Relaxed structures: Mo0.25W0.75S2 on PtSTe

In the stack, the two sheets are strained by up to about 3% to share a cell.

The stack (Mo7Pt19S75Te19W21), relaxed in r2SCAN+rVV10:
141
Lattice="16.5857 0 0 -8.2929 14.3636 0 0 0 23.4164" pbc="T T F"
S 4.367 0.5 7.027
S 10.907 1.261 7.027
S 0.874 2.016 7.027
S 7.42 2.772 7.026
S 13.964 3.532 7.027
S 3.933 4.286 7.028
S 10.473 5.04 7.027
S 0.44 5.8 7.022
S 6.985 6.554 7.027
S -3.054 7.307 7.023
S 3.493 8.069 7.022
S 10.038 8.817 7.028
S 0.002 9.576 7.028
S 6.544 10.333 7.027
S -3.489 11.082 7.022
S 3.051 11.845 7.021
S -6.986 12.596 7.027
S -0.437 13.352 7.021
S 6.105 14.114 7.027
Pt 6.55 0.753 8.213
Pt 13.088 1.516 8.215
Pt 3.061 2.267 8.213
Pt 9.6 3.025 8.217
Pt -0.436 3.786 8.212
Pt 6.114 4.538 8.216
Pt 12.655 5.295 8.215
Pt 2.622 6.053 8.212
Pt 9.166 6.804 8.218
Pt -0.871 7.563 8.214
Pt 5.673 8.318 8.215
Pt -4.364 9.068 8.214
Pt 2.182 9.83 8.214
Pt 8.725 10.58 8.216
Pt -1.307 11.336 8.214
Pt 5.23 12.097 8.213
Pt -4.799 12.844 8.212
Pt 1.742 13.607 8.214
Pt 8.289 14.362 8.215
Te 2.186 0.246 9.614
Te 8.73 1.006 9.629
Te 15.27 1.77 9.617
Te 5.247 2.519 9.622
Te 11.779 3.282 9.629
Te 1.751 4.039 9.616
Te 8.296 4.789 9.633
Te -1.747 5.552 9.624
Te 4.806 6.305 9.627
Te 11.347 7.056 9.631
Te 1.313 7.818 9.627
Te 7.853 8.565 9.631
Te -2.181 9.322 9.629
Te 4.361 10.081 9.629
Te -5.675 10.826 9.624
Te 0.873 11.591 9.63
Te 7.41 12.342 9.621
Te -2.613 13.096 9.623
Te 3.919 13.861 9.626
S 2.084 0.52 13.309
S 10.384 0.512 13.268
S -0.864 1.533 13.305
S 7.409 1.537 13.277
S 4.441 2.561 13.295
S 12.763 2.556 13.28
S 1.491 3.583 13.306
S 9.787 3.59 13.266
S -1.463 4.6 13.289
S 6.817 4.612 13.272
S 3.854 5.635 13.282
S 12.162 5.636 13.271
S 0.898 6.655 13.279
S 9.194 6.668 13.264
S -2.059 7.69 13.27
S 6.231 7.696 13.27
S -5.016 8.724 13.269
S 3.272 8.712 13.268
S 0.309 9.742 13.266
S 8.609 9.757 13.274
S -2.656 10.78 13.271
S 5.65 10.779 13.273
S -5.615 11.812 13.29
S 2.682 11.799 13.265
S -0.284 12.828 13.267
S 8.02 12.833 13.296
S -3.256 13.86 13.288
S 5.061 13.85 13.285
W 8.608 0.166 14.845
Mo 10.974 2.222 14.846
W 8.012 3.254 14.845
W 10.375 5.299 14.842
W 7.42 6.322 14.842
W 4.45 7.349 14.848
W -3.834 7.356 14.845
W 1.497 8.37 14.845
Mo 9.79 8.378 14.844
W -1.473 9.404 14.842
W 6.831 9.41 14.846
Mo 3.866 10.428 14.843
W 0.904 11.46 14.839
W 3.268 13.506 14.847
Mo 0.313 0.17 14.883
W 5.634 1.197 14.863
W 13.939 1.198 14.866
W 2.681 2.22 14.882
W -0.289 3.243 14.877
Mo 5.046 4.274 14.859
W 13.345 4.266 14.855
W 2.085 5.304 14.865
Mo -0.878 6.323 14.855
W -4.424 10.428 14.851
W 9.192 11.456 14.863
Mo -2.06 12.486 14.85
W 6.241 12.478 14.86
W -5.021 13.518 14.873
S 10.38 0.512 16.422
S 7.426 1.537 16.425
S 4.463 2.566 16.444
S 12.745 2.564 16.431
S 1.493 3.597 16.449
S 9.787 3.594 16.42
S -1.474 4.618 16.438
S 6.829 4.618 16.424
S 3.865 5.647 16.432
S 12.155 5.643 16.421
S 0.899 6.672 16.43
S 9.194 6.665 16.418
S -2.063 7.699 16.423
S 6.235 7.695 16.419
S -5.017 8.717 16.422
S 3.272 8.718 16.42
S 0.31 9.747 16.416
S 8.604 9.74 16.426
S -2.649 10.772 16.423
S 5.642 10.769 16.425
S -5.612 11.792 16.435
S 2.677 11.796 16.419
S -0.277 12.823 16.421
S 8.01 12.815 16.444
S -3.239 13.849 16.437
S 5.044 13.844 16.432
S 2.09 0.513 16.456
S -0.879 1.535 16.451
